Relaxed point defects in Zn8Se7S (F-43m)

Each is one defect in a periodic cell, named by the atoms that it adds and removes. Nearby atoms may have rearranged, and its site needn't be the most stable one. Unless it was free, the lattice is the bulk crystal's, which may come from another functional.

Ge in place of one S atom (GeS7Se56Zn64, charge +2), relaxed in r2SCAN:
128
Lattice="-11.2632 0 11.2632 0 11.2632 11.2632 -11.2632 11.2632 0" pbc="T T T"
Se -2.802 2.802 0
Se -5.624 5.626 0.004
Se -5.613 2.817 2.802
Se -0.036 2.796 2.782
Se -8.43 5.644 2.804
Se -2.815 5.626 2.81
Se -5.633 8.434 2.809
Se -11.208 8.479 2.796
Zn -4.265 4.265 4.256
Zn -6.995 6.993 4.268
Zn -9.856 9.915 4.261
Zn -12.65 12.631 4.252
Se -8.431 2.817 5.629
Se -2.816 2.821 5.614
Se -11.209 5.643 5.628
S -5.624 5.639 5.626
Se -0.025 5.648 5.634
Se -8.431 8.461 5.62
S -11.279 11.257 5.611
Se -5.632 11.265 5.636
Se -8.603 14.057 5.669
Zn -6.999 4.28 6.983
Zn -4.271 7.01 6.995
Zn -12.62 9.912 6.985
Zn -15.476 12.679 7.023
Zn -12.695 15.491 7.036
Zn -9.817 7.066 7.054
Zn -7.052 9.854 7.059
Zn -9.999 12.592 7.058
Se -5.634 2.823 8.42
Se -8.434 5.636 8.448
Se -2.82 5.654 8.442
Se -11.294 8.442 8.431
Se -5.619 8.467 8.446
Se -19.682 11.256 8.431
Se -14.086 11.259 8.439
Se -8.477 11.268 8.446
Se -11.211 2.81 8.463
Se -5.596 13.971 8.528
Se -11.294 14.1 8.47
Zn -7.053 7.08 9.838
Zn -9.891 9.855 9.84
Zn -15.515 15.508 9.806
Zn -9.864 4.275 9.904
Zn -12.629 6.995 9.9
Zn -15.529 9.894 9.884
Zn -4.242 9.896 9.884
Zn -7.031 12.576 9.934
Zn -18.266 12.663 9.854
Zn -12.686 12.676 9.852
Zn -9.853 15.521 9.861
Zn -12.597 18.268 9.852
S -11.294 5.622 11.23
Se -5.637 5.656 11.244
Se -19.683 8.452 11.245
Se -14.092 8.451 11.246
Se -8.478 8.468 11.247
Se -2.767 8.457 11.223
S -16.916 11.263 11.248
S -5.615 11.256 11.249
S -11.204 16.916 11.216
Se -22.496 11.263 11.25
Se -11.29 11.274 11.265
Se -19.673 14.086 11.276
Se -14.092 14.139 11.272
Se -8.445 14.079 11.251
Zn -15.262 12.367 12.355
Zn -10.018 7.078 12.547
Zn -12.648 4.266 12.621
Zn -7.028 9.937 12.574
Zn -4.261 12.627 12.623
Zn -12.511 15.548 12.572
Zn -18.398 15.634 12.635
Zn -15.485 18.347 12.59
Zn -9.855 18.273 12.62
Zn -15.475 7.031 12.674
Zn -18.264 9.865 12.654
Zn -12.692 9.858 12.672
Zn -21.109 12.677 12.667
Zn -9.847 12.67 12.655
Zn -7.037 15.471 12.674
Zn -12.652 21.126 12.66
Se -8.644 5.689 13.992
Se -5.621 8.508 13.974
Se -13.96 16.98 13.986
Se -11.299 8.48 14.081
Se -19.665 11.297 14.074
Se -14.091 11.291 14.125
Se -8.447 11.267 14.06
Se -2.809 11.266 14.057
Se -11.248 14.087 14.072
Se -17.12 14.588 14.55
Zn -14.858 15.15 15.136
Zn -18.307 18.342 15.269
Zn -15.515 21.153 15.44
Zn -12.694 7.044 15.48
Zn -15.512 9.819 15.492
Zn -9.865 9.88 15.499
Zn -12.515 12.587 15.536
Zn -7.038 12.684 15.454
Zn -21.222 15.488 15.458
Zn -9.808 15.485 15.472
Zn -12.556 18.328 15.489
Zn -18.382 12.662 15.613
Ge -17.483 16.349 16.334
Se -8.411 8.419 16.828
Se -14.059 19.732 16.829
Se -14.082 8.458 16.9
S -11.21 11.233 16.899
Se -5.625 11.278 16.871
Se -13.963 14.005 16.968
Zn -18.312 21.128 18.23
Zn -12.6 9.865 18.254
Zn -15.481 12.602 18.337
Zn -9.86 12.629 18.26
Zn -12.558 15.502 18.313
Zn -21.071 18.28 18.262
Zn -18.244 15.288 18.373
Zn -15.127 18.632 18.632
Se -14.028 11.236 19.707
Se -14.057 16.835 19.724
Se -19.655 16.851 19.662
Se -22.478 19.692 19.676
Se -16.926 19.729 19.712
Zn -12.652 12.672 21.116
Zn -18.307 18.252 21.124
Zn -21.104 21.113 21.097
Zn -15.503 15.451 21.165

Ge in place of one S atom (GeS7Se56Zn64, charge -1, atomic moments summing to 0.6 μB), relaxed in r2SCAN:
128
Lattice="-11.2632 0 11.2632 0 11.2632 11.2632 -11.2632 11.2632 0" pbc="T T T"
Se -2.803 2.816 0.015
Se -2.81 0.008 2.816
Se -5.622 2.819 2.816
Se -0.001 2.821 2.818
Se -8.448 5.636 2.818
Se -5.636 8.447 2.815
Se -8.471 11.226 2.806
Zn -4.258 4.264 4.261
Zn -7.002 7 4.262
Zn -9.912 9.87 4.264
Zn -12.628 12.631 4.256
Se -5.632 0.002 5.631
Se -8.451 2.819 5.636
Se -2.814 2.82 5.625
S -5.632 5.634 5.63
Se -8.45 8.443 5.63
Se -2.814 8.444 5.631
S -11.258 11.268 5.623
Se -5.631 11.26 5.631
Se -8.468 14.042 5.623
Se -14.059 8.483 5.664
Zn -7.006 4.265 6.999
Zn -9.868 7.042 7.046
Zn -4.261 6.999 6.999
Zn -12.624 9.911 6.993
Zn -7.042 9.854 7.043
Zn -9.901 12.625 6.993
Zn -15.486 12.671 7.041
Zn -12.664 15.488 7.036
Se -8.455 0.008 8.446
Se -11.264 2.819 8.444
Se -5.644 2.819 8.445
Se -8.452 5.63 8.448
Se -2.816 5.636 8.444
Se -5.627 8.446 8.446
Se -8.447 11.275 8.447
Se -11.249 14.088 8.445
Se -11.251 19.687 8.439
Se -14.042 5.664 8.492
Se -16.887 8.52 8.512
Se -11.269 8.461 8.451
Se -2.793 11.225 8.457
Se -14.071 11.276 8.455
Se -5.592 14.02 8.498
Zn -9.853 9.86 9.848
Zn -9.905 4.263 9.893
Zn -12.616 7.002 9.912
Zn -7.047 7.045 9.861
Zn -15.523 9.931 9.922
Zn -4.254 9.879 9.902
Zn -18.276 12.63 9.894
Zn -6.993 12.622 9.905
Zn -12.667 12.689 9.853
Zn -15.492 15.487 9.854
Zn -9.864 15.544 9.871
Zn -12.624 18.258 9.894
Se -8.462 2.814 11.248
Se -16.891 5.635 11.26
S -11.264 5.633 11.262
Se -5.636 5.634 11.266
Se -14.072 8.464 11.264
Se -8.455 8.463 11.262
S -16.912 11.272 11.271
Se -11.263 11.274 11.263
S -5.616 11.273 11.253
Se -14.083 14.085 11.269
Se -8.443 14.087 11.254
S -11.263 16.885 11.261
Se -14.073 19.693 11.261
Se -8.455 19.694 11.266
Se -11.264 22.519 11.263
Zn -12.622 4.265 12.633
Zn -9.912 7.002 12.613
Zn -18.272 9.881 12.624
Zn -7.002 9.931 12.603
Zn -15.531 12.619 12.618
Zn -4.252 12.63 12.633
Zn -12.662 15.544 12.649
Zn -9.904 18.257 12.633
Zn -15.48 7.046 12.665
Zn -12.672 9.86 12.677
Zn -21.121 12.67 12.674
Zn -9.857 12.691 12.671
Zn -18.333 15.493 12.675
Zn -7.035 15.487 12.671
Zn -15.489 18.3 12.705
Zn -12.674 21.106 12.676
Se -8.485 5.664 14.033
Se -5.643 8.517 14.016
Se -16.932 14.016 14.024
Se -14.076 5.632 14.077
Se -11.258 8.461 14.073
Se -14.079 11.274 14.078
Se -8.457 11.276 14.07
Se -11.278 14.088 14.077
Se -14.13 16.85 14.118
Se -11.278 19.686 14.086
Zn -12.658 7.043 15.48
Zn -15.483 9.855 15.481
Zn -9.904 9.912 15.531
Zn -18.331 12.644 15.47
Zn -12.623 12.624 15.532
Zn -7.042 12.67 15.485
Zn -21.089 15.497 15.473
Zn -9.864 15.487 15.489
Zn -18.24 18.291 15.469
Zn -12.728 18.294 15.498
Zn -15.482 21.095 15.489
Zn -15.642 15.39 15.58
Se -8.472 8.487 16.862
S -11.269 11.268 16.901
Se -14.055 14.039 16.901
Se -22.516 16.898 16.892
Se -11.275 16.897 16.897
Ge -16.892 17.001 16.89
Zn -18.15 15.396 18.216
Zn -12.615 9.872 18.261
Zn -15.456 12.644 18.317
Zn -9.9 12.631 18.268
Zn -12.701 15.496 18.317
Zn -21.065 18.297 18.291
Zn -15.558 18.289 18.326
Zn -18.309 21.097 18.301
Se -19.659 16.855 19.671
Zn -12.67 12.67 21.117
Zn -15.456 15.495 21.114
Zn -18.301 18.302 21.089
Zn -21.117 21.106 21.113

Ge in place of one S atom (GeS7Se56Zn64, charge +1, atomic moments summing to 1.7 μB), relaxed in r2SCAN:
128
Lattice="-11.2632 0 11.2632 0 11.2632 11.2632 -11.2632 11.2632 0" pbc="T T T"
Se 0 0.001 0
Se -2.813 2.813 0.009
Se -5.631 5.632 0.013
Se -8.452 8.451 0.008
Se -2.815 0.007 2.813
Se -5.624 2.818 2.817
Se -0.01 2.813 2.812
Se -8.447 5.641 2.817
Se -2.817 5.624 2.817
Se -5.641 8.447 2.817
Se -11.259 8.45 2.814
Se -8.453 11.255 2.813
Zn -4.266 4.265 4.265
Zn -6.998 6.997 4.265
Zn -9.891 9.887 4.263
Zn -12.638 12.635 4.263
Se -5.632 0.015 5.632
Se -8.447 2.818 5.64
Se -2.818 2.818 5.623
Se -11.251 5.632 5.632
S -5.633 5.632 5.632
Se -0.013 5.632 5.63
Se -8.447 8.447 5.623
Se -2.817 8.447 5.64
Se -14.053 8.476 5.617
S -11.265 11.263 5.618
Se -5.632 11.252 5.631
Se -8.474 14.055 5.617
Zn -6.998 4.266 6.997
Zn -9.842 7.043 7.044
Zn -4.266 6.998 6.997
Zn -7.043 9.841 7.043
Zn -12.61 9.915 7.014
Zn -9.916 12.609 7.012
Zn -15.483 12.685 7.043
Zn -12.685 15.483 7.043
Se -5.641 2.818 8.446
Se -8.447 5.624 8.446
Se -2.818 5.641 8.445
Se -11.267 8.447 8.446
Se -5.624 8.447 8.446
Se -14.081 11.261 8.445
Se -8.445 11.269 8.444
Se -11.26 14.083 8.444
Se -8.452 0.009 8.45
Se -11.257 2.813 8.451
Se -14.058 5.621 8.469
Se -16.909 8.472 8.471
Se -0.01 8.451 8.451
Se -2.814 11.255 8.451
Se -5.619 14.055 8.472
Se -8.475 16.911 8.473
Zn -7.044 7.043 9.841
Zn -15.483 15.482 9.841
Zn -9.891 4.265 9.89
Zn -12.612 7.012 9.914
Zn -15.512 9.914 9.914
Zn -9.852 9.854 9.853
Zn -4.265 9.888 9.89
Zn -18.263 12.636 9.889
Zn -7.012 12.61 9.916
Zn -12.672 12.672 9.853
Zn -9.916 15.512 9.916
Zn -12.639 18.263 9.889
Se -5.633 5.632 11.25
Se -8.453 2.814 11.255
S -11.264 5.622 11.263
Se -14.081 8.447 11.258
Se -8.446 8.447 11.266
Se -2.815 8.451 11.257
S -16.908 11.263 11.262
Se -11.263 11.265 11.262
S -5.62 11.263 11.264
Se -14.081 14.082 11.266
Se -8.445 14.083 11.259
S -11.264 16.91 11.263
Zn -12.636 4.265 12.635
Zn -9.915 7.012 12.611
Zn -18.263 9.889 12.636
Zn -7.014 9.915 12.61
Zn -15.513 12.61 12.61
Zn -4.265 12.635 12.637
Zn -18.304 15.486 12.643
Zn -12.609 15.511 12.609
Zn -15.488 18.302 12.642
Zn -9.89 18.263 12.639
Zn -15.482 7.044 12.684
Zn -12.672 9.854 12.672
Zn -21.118 12.671 12.672
Zn -9.853 12.672 12.672
Zn -7.043 15.482 12.684
Zn -12.672 21.117 12.671
Se -8.47 5.621 14.057
Se -11.26 8.447 14.08
Se -5.619 8.475 14.052
Se -14.081 11.269 14.08
Se -8.446 11.261 14.081
Se -16.907 14.057 14.055
Se -11.267 14.082 14.081
Se -14.052 16.909 14.05
Zn -15.392 15.394 15.391
Zn -18.398 18.4 15.39
Zn -12.685 7.044 15.481
Zn -15.482 9.841 15.482
Zn -9.915 9.914 15.512
Zn -18.303 12.641 15.484
Zn -12.611 12.611 15.513
Zn -7.044 12.685 15.482
Zn -21.147 15.486 15.484
Zn -9.842 15.482 15.483
Zn -12.644 18.301 15.487
Zn -15.488 21.146 15.487
Se -8.472 8.472 16.908
S -11.263 11.263 16.906
Se -14.057 14.057 16.906
Ge -16.894 16.887 16.895
Zn -12.637 9.89 18.262
Zn -15.485 12.642 18.303
Zn -9.891 12.637 18.262
Zn -12.644 15.486 18.303
Zn -21.149 18.304 18.302
Zn -18.303 21.147 18.303
Zn -18.405 15.386 18.404
Zn -15.392 18.399 18.396
Zn -12.672 12.671 21.118
Zn -15.485 15.486 21.146
Zn -18.303 18.303 21.148
Zn -21.118 21.117 21.118
